Relaxed point defects in In6WO12 (R-3)

Each is one defect in a periodic cell, named by the atoms that it adds and removes. Nearby atoms may have rearranged, and its site needn't be the most stable one. Unless it was free, the lattice is the bulk crystal's, which may come from another functional.

One interstitial H atom (HIn24O48W4, charge +1), loosely relaxed in r2SCAN:
77
Lattice="-4.759 8.2428 0 4.759 8.2428 0 0 5.4952 -11.9327" pbc="T T T"
W 4.741 13.738 -11.922
In 0.912 8.897 -11.65
In -2.22 11.282 -11.734
In 1.37 12.785 -11.734
O -1.104 9.353 -11.4
O 1.975 10.836 -11.398
O -0.829 12.784 -11.397
O 0.938 6.788 -10.858
O -4.134 12.247 -10.883
O 3.164 13.919 -10.85
O -0.916 15.169 -10.011
O 1.591 16.385 -10.025
O -0.714 17.953 -9.997
O 0.872 9.187 -9.467
O -1.998 11.176 -9.517
O 1.147 12.642 -9.49
In -1.354 9.236 -9.181
In -0.859 13.06 -9.161
In 2.209 10.74 -9.142
W -0.001 16.503 -8.954
In -3.896 11.696 -8.75
In 1.359 7.268 -8.737
In 2.553 14.031 -8.721
O -0.864 7.335 -8.402
O 3.617 12.126 -8.381
O -2.757 13.574 -8.389
O 0.721 15.034 -7.901
O -1.583 16.594 -7.872
O 0.907 17.821 -7.891
O -0.957 9.779 -7.083
O 1.623 10.816 -6.998
O -0.621 12.503 -7.017
O 1.12 7.139 -6.512
O -3.907 11.952 -6.51
O 2.805 13.932 -6.407
In -0.84 7.75 -6.23
In 3.417 11.953 -6.163
In -2.566 13.48 -6.154
W 0.004 11.047 -5.974
In 2.526 8.535 -5.78
In -3.413 10.056 -5.768
In 0.851 14.474 -5.8
O -2.762 8.127 -5.425
O 3.905 10.044 -5.409
O -1.148 14.847 -5.418
O 0.574 9.448 -4.942
O -1.596 11.179 -4.904
O 0.96 12.266 -4.876
H -1.372 6.119 -4.688
O -0.878 6.775 -4.153
O -0.871 4.153 -4.016
O 1.587 5.368 -4.012
O 0.846 14.674 -3.557
O 2.756 8.401 -3.544
O -3.61 9.914 -3.513
In -2.604 7.981 -3.168
In 3.891 10.253 -3.191
In -1.342 14.708 -3.193
W 0.068 5.354 -2.852
In 0.885 8.993 -2.789
In -2.131 11.219 -2.777
In 1.343 12.778 -2.76
O -1.133 9.294 -2.444
O 2.005 10.838 -2.437
O -0.853 12.802 -2.421
O 0.793 6.862 -2.007
O -1.597 5.589 -1.926
O 0.732 4.002 -1.838
O 4.105 9.698 -1.068
O -1.008 15.194 -1.057
O -3.162 8.047 -1.045
O 0.882 9.185 -0.562
O -1.965 11.134 -0.545
O 1.138 12.634 -0.539
In -1.332 9.191 -0.192
In 2.229 10.722 -0.191
In -0.862 13.063 -0.181

One interstitial H atom (HIn24O48W4, charge -1), loosely relaxed in r2SCAN:
77
Lattice="-4.759 8.2428 0 4.759 8.2428 0 0 5.4952 -11.9327" pbc="T T T"
In 0.856 8.921 -11.73
In -2.224 11.285 -11.734
In 1.364 12.769 -11.732
O -1.143 9.38 -11.408
O 1.967 10.81 -11.405
O -0.826 12.784 -11.406
O 0.975 6.782 -10.926
O -4.136 12.25 -10.927
O 3.157 13.942 -10.927
O -0.815 15.138 -10.09
O 1.572 16.449 -10.092
O -0.757 17.864 -10.09
O 0.77 9.119 -9.499
O -2.01 11.257 -9.501
O 1.236 12.595 -9.498
In -1.475 9.299 -9.142
In 2.199 10.561 -9.138
In -0.729 13.106 -9.144
W -0.001 16.484 -8.991
H -0.002 5.499 -8.852
In 1.151 7.155 -8.735
In -3.899 11.911 -8.735
In 2.746 13.908 -8.732
O -1.05 7.488 -8.284
O 3.56 11.837 -8.291
O -2.511 13.651 -8.289
O 0.708 15.02 -7.956
O -1.63 16.607 -7.963
O 0.919 17.834 -7.96
O -1.11 9.839 -6.985
O 1.564 10.608 -6.973
O -0.442 12.524 -6.992
O 1.094 7.129 -6.505
O -3.886 11.974 -6.508
O 2.794 13.864 -6.503
In -0.887 7.587 -6.12
In 3.391 11.918 -6.126
In -2.508 13.468 -6.124
W -0.004 10.994 -5.951
In 2.511 8.549 -5.85
In -3.374 10.038 -5.849
In 0.862 14.396 -5.844
O -2.804 8.081 -5.438
O 3.927 10.014 -5.44
O -1.119 14.878 -5.443
O 0.552 9.449 -4.892
O -1.604 11.275 -4.882
O 1.039 12.241 -4.881
O -0.881 4.146 -4.039
O 1.608 5.403 -4.036
O -0.726 6.935 -4.032
O 2.749 8.409 -3.575
O -3.609 9.896 -3.572
O 0.858 14.664 -3.573
In -2.566 7.973 -3.213
In 3.896 10.275 -3.217
In -1.335 14.719 -3.217
W -0.002 5.493 -2.966
In 0.861 8.929 -2.792
In -2.219 11.273 -2.785
In 1.35 12.769 -2.786
O -1.146 9.346 -2.444
O 2 10.823 -2.444
O -0.858 12.807 -2.439
O 0.688 4.048 -1.919
O -1.6 5.618 -1.921
O 0.907 6.814 -1.919
O -3.151 8.054 -1.096
O 4.121 9.726 -1.1
O -0.961 15.192 -1.102
O 0.873 9.179 -0.581
O -2.006 11.139 -0.576
O 1.13 12.649 -0.576
In -1.341 9.204 -0.212
In 2.215 10.725 -0.215
In -0.878 13.041 -0.211
W -0.002 16.486 -0.041
